Relaxed structures: Mg4As3

In Mg4As3, one Mg atom in 16 was replaced by Ag or Pb. All runs used one cell of 28 atoms, in which the atoms and the lattice relaxed.

Mg4As3 (I-43d), relaxed in PBEsol+SOC (our DFT code):
{"group": "I-43d", "cell": {"a": 8.136}, "sites": [["As", "12a", 0, 0.25, 0.375], ["Mg", "16c", 0.0771, 0.0771, 0.0771]]}

Mg4As3 (I-43d), relaxed in r2SCAN+rVV10 (our DFT code):
{"group": "I-43d", "cell": {"a": 8.133}, "sites": [["As", "12a", 0, 0.25, 0.375], ["Mg", "16c", 0.0768, 0.0768, 0.0768]]}

Mg4As3 (I-43d), relaxed in HSE06 (our DFT code):
{"group": "I-43d", "cell": {"a": 8.159}, "sites": [["As", "12a", 0, 0.25, 0.375], ["Mg", "16c", 0.0768, 0.0768, 0.0768]]}

Ag substituting for Mg in Mg4As3 (I-43d), 1 in 16, relaxed in r2SCAN (our DFT code):
{"group": "R3", "cell": {"a": 11.533, "c": 14.592}, "sites": [["Ag", "3a", 0, 0, 0.8394], ["As", "9b", 0.0065, 0.2034, 0.4557], ["As", "9b", 0.0705, 0.8695, 0.6975], ["As", "9b", 0.137, 0.674, 0.8898], ["As", "9b", 0.2011, 0.0713, 0.981], ["Mg", "3a", 0, 0, 0.1181], ["Mg", "3a", 0, 0, 0.3392], ["Mg", "3a", 0, 0, 0.5605], ["Mg", "9b", 0.0227, 0.4318, 0.5], ["Mg", "9b", 0.0376, 0.556, 0.7038], ["Mg", "9b", 0.0979, 0.7425, 0.5116], ["Mg", "9b", 0.1479, 0.3705, 0.3081]]}

Ag substituting for Mg in Mg4As3 (I-43d), 1 in 16, relaxed in PBEsol (VASP):
{"group": "R3", "cell": {"a": 11.451, "c": 14.585}, "sites": [["Ag", "3a", 0, 0, 0.8393], ["As", "9b", 0.0037, 0.2006, 0.4565], ["As", "9b", 0.0683, 0.8689, 0.698], ["As", "9b", 0.1365, 0.6704, 0.8888], ["As", "9b", 0.1994, 0.0684, 0.9806], ["Mg", "3a", 0, 0, 0.1172], ["Mg", "3a", 0, 0, 0.3393], ["Mg", "3a", 0, 0, 0.5615], ["Mg", "9b", 0.0206, 0.4314, 0.5004], ["Mg", "9b", 0.0356, 0.5605, 0.7031], ["Mg", "9b", 0.098, 0.7441, 0.5114], ["Mg", "9b", 0.1417, 0.3689, 0.3088]]}

Ag substituting for Mg in Mg4As3 (I-43d), 1 in 16, relaxed in PBEsol+SOC (our DFT code):
{"group": "R3", "cell": {"a": 11.447, "c": 14.589}, "sites": [["Ag", "3a", 0, 0, 0.8393], ["As", "9b", 0.0039, 0.2006, 0.4565], ["As", "9b", 0.0686, 0.869, 0.698], ["As", "9b", 0.1365, 0.6705, 0.8887], ["As", "9b", 0.1996, 0.0685, 0.9806], ["Mg", "3a", 0, 0, 0.1172], ["Mg", "3a", 0, 0, 0.3391], ["Mg", "3a", 0, 0, 0.5615], ["Mg", "9b", 0.0207, 0.4312, 0.5005], ["Mg", "9b", 0.0355, 0.5602, 0.7031], ["Mg", "9b", 0.0981, 0.744, 0.5113], ["Mg", "9b", 0.142, 0.3688, 0.3088]]}

Ag substituting for Mg in Mg4As3 (I-43d), 1 in 16, relaxed in r2SCAN+rVV10 (our DFT code):
{"group": "R3", "cell": {"a": 11.492, "c": 14.548}, "sites": [["Ag", "3a", 0, 0, 0.8393], ["As", "9b", 0.0063, 0.2027, 0.4558], ["As", "9b", 0.0701, 0.8693, 0.6979], ["As", "9b", 0.1367, 0.673, 0.8895], ["As", "9b", 0.2007, 0.07, 0.9807], ["Mg", "3a", 0, 0, 0.1178], ["Mg", "3a", 0, 0, 0.3391], ["Mg", "3a", 0, 0, 0.5609], ["Mg", "9b", 0.0214, 0.4311, 0.4999], ["Mg", "9b", 0.0372, 0.5571, 0.7038], ["Mg", "9b", 0.098, 0.7432, 0.5119], ["Mg", "9b", 0.1467, 0.3704, 0.3082]]}

Ag substituting for Mg in Mg4As3 (I-43d), 1 in 16, relaxed in HSE06 (our DFT code):
{"group": "R3", "cell": {"a": 11.505, "c": 14.661}, "sites": [["Ag", "3a", 0, 0, 0.8389], ["As", "9b", 0.0068, 0.2027, 0.4561], ["As", "9b", 0.0735, 0.8699, 0.6966], ["As", "9b", 0.1376, 0.6735, 0.889], ["As", "9b", 0.2035, 0.0738, 0.9819], ["Mg", "3a", 0, 0, 0.1179], ["Mg", "3a", 0, 0, 0.3392], ["Mg", "3a", 0, 0, 0.5607], ["Mg", "9b", 0.0235, 0.4313, 0.5015], ["Mg", "9b", 0.0366, 0.5548, 0.7031], ["Mg", "9b", 0.0974, 0.7412, 0.5105], ["Mg", "9b", 0.1485, 0.3695, 0.309]]}

Pb substituting for Mg in Mg4As3 (I-43d), 1 in 16, relaxed in r2SCAN (our DFT code):
{"group": "R3", "cell": {"a": 11.523, "c": 14.498}, "sites": [["As", "9b", 0.0375, 0.2137, 0.964], ["As", "9b", 0.0427, 0.8337, 0.2071], ["As", "9b", 0.0458, 0.2084, 0.458], ["As", "9b", 0.0465, 0.8317, 0.703], ["Mg", "3a", 0, 0, 0.0794], ["Mg", "3a", 0, 0, 0.3233], ["Mg", "3a", 0, 0, 0.5753], ["Mg", "9b", 0.1076, 0.7252, 0.5559], ["Mg", "9b", 0.114, 0.3827, 0.8103], ["Mg", "9b", 0.116, 0.7311, 0.0583], ["Mg", "9b", 0.1177, 0.3825, 0.3078], ["Pb", "3a", 0, 0, 0.8286]]}

Pb substituting for Mg in Mg4As3 (I-43d), 1 in 16, relaxed in PBEsol (VASP):
{"group": "R3", "cell": {"a": 11.496, "c": 14.459}, "sites": [["As", "9b", 0.0363, 0.2133, 0.9643], ["As", "9b", 0.0426, 0.8342, 0.2071], ["As", "9b", 0.0451, 0.2074, 0.4586], ["As", "9b", 0.0469, 0.8304, 0.7027], ["Mg", "3a", 0, 0, 0.0791], ["Mg", "3a", 0, 0, 0.3247], ["Mg", "3a", 0, 0, 0.5774], ["Mg", "9b", 0.1077, 0.7235, 0.5548], ["Mg", "9b", 0.1132, 0.3825, 0.8107], ["Mg", "9b", 0.116, 0.7311, 0.0575], ["Mg", "9b", 0.1179, 0.3829, 0.3079], ["Pb", "3a", 0, 0, 0.828]]}

Pb substituting for Mg in Mg4As3 (I-43d), 1 in 16, relaxed in PBEsol+SOC (our DFT code):
{"group": "R3", "cell": {"a": 11.498, "c": 14.437}, "sites": [["As", "9b", 0.0371, 0.2135, 0.9644], ["As", "9b", 0.0424, 0.8339, 0.2073], ["As", "9b", 0.045, 0.2081, 0.4586], ["As", "9b", 0.0471, 0.8311, 0.7024], ["Mg", "3a", 0, 0, 0.079], ["Mg", "3a", 0, 0, 0.3248], ["Mg", "3a", 0, 0, 0.5765], ["Mg", "9b", 0.1089, 0.7237, 0.5548], ["Mg", "9b", 0.1134, 0.3826, 0.8107], ["Mg", "9b", 0.1157, 0.7306, 0.0578], ["Mg", "9b", 0.118, 0.383, 0.3079], ["Pb", "3a", 0, 0, 0.828]]}

Pb substituting for Mg in Mg4As3 (I-43d), 1 in 16, relaxed in r2SCAN+rVV10 (our DFT code):
{"group": "R3", "cell": {"a": 11.493, "c": 14.446}, "sites": [["As", "9b", 0.0377, 0.2136, 0.964], ["As", "9b", 0.0425, 0.8336, 0.2072], ["As", "9b", 0.0455, 0.2086, 0.4581], ["As", "9b", 0.0465, 0.8319, 0.703], ["Mg", "3a", 0, 0, 0.0795], ["Mg", "3a", 0, 0, 0.3238], ["Mg", "3a", 0, 0, 0.5752], ["Mg", "9b", 0.108, 0.7251, 0.5558], ["Mg", "9b", 0.114, 0.3829, 0.8103], ["Mg", "9b", 0.1157, 0.7307, 0.0582], ["Mg", "9b", 0.1177, 0.3827, 0.3077], ["Pb", "3a", 0, 0, 0.8287]]}

Pb substituting for Mg in Mg4As3 (I-43d), 1 in 16, relaxed in HSE06 (our DFT code):
{"group": "R3", "cell": {"a": 11.498, "c": 14.558}, "sites": [["As", "9b", 0.0346, 0.2117, 0.9637], ["As", "9b", 0.0425, 0.8331, 0.2067], ["As", "9b", 0.0451, 0.207, 0.4579], ["As", "9b", 0.0479, 0.8334, 0.7039], ["Mg", "3a", 0, 0, 0.0799], ["Mg", "3a", 0, 0, 0.323], ["Mg", "3a", 0, 0, 0.577], ["Mg", "9b", 0.106, 0.7255, 0.555], ["Mg", "9b", 0.1132, 0.3822, 0.811], ["Mg", "9b", 0.1153, 0.7313, 0.0573], ["Mg", "9b", 0.1186, 0.3819, 0.3081], ["Pb", "3a", 0, 0, 0.8293]]}
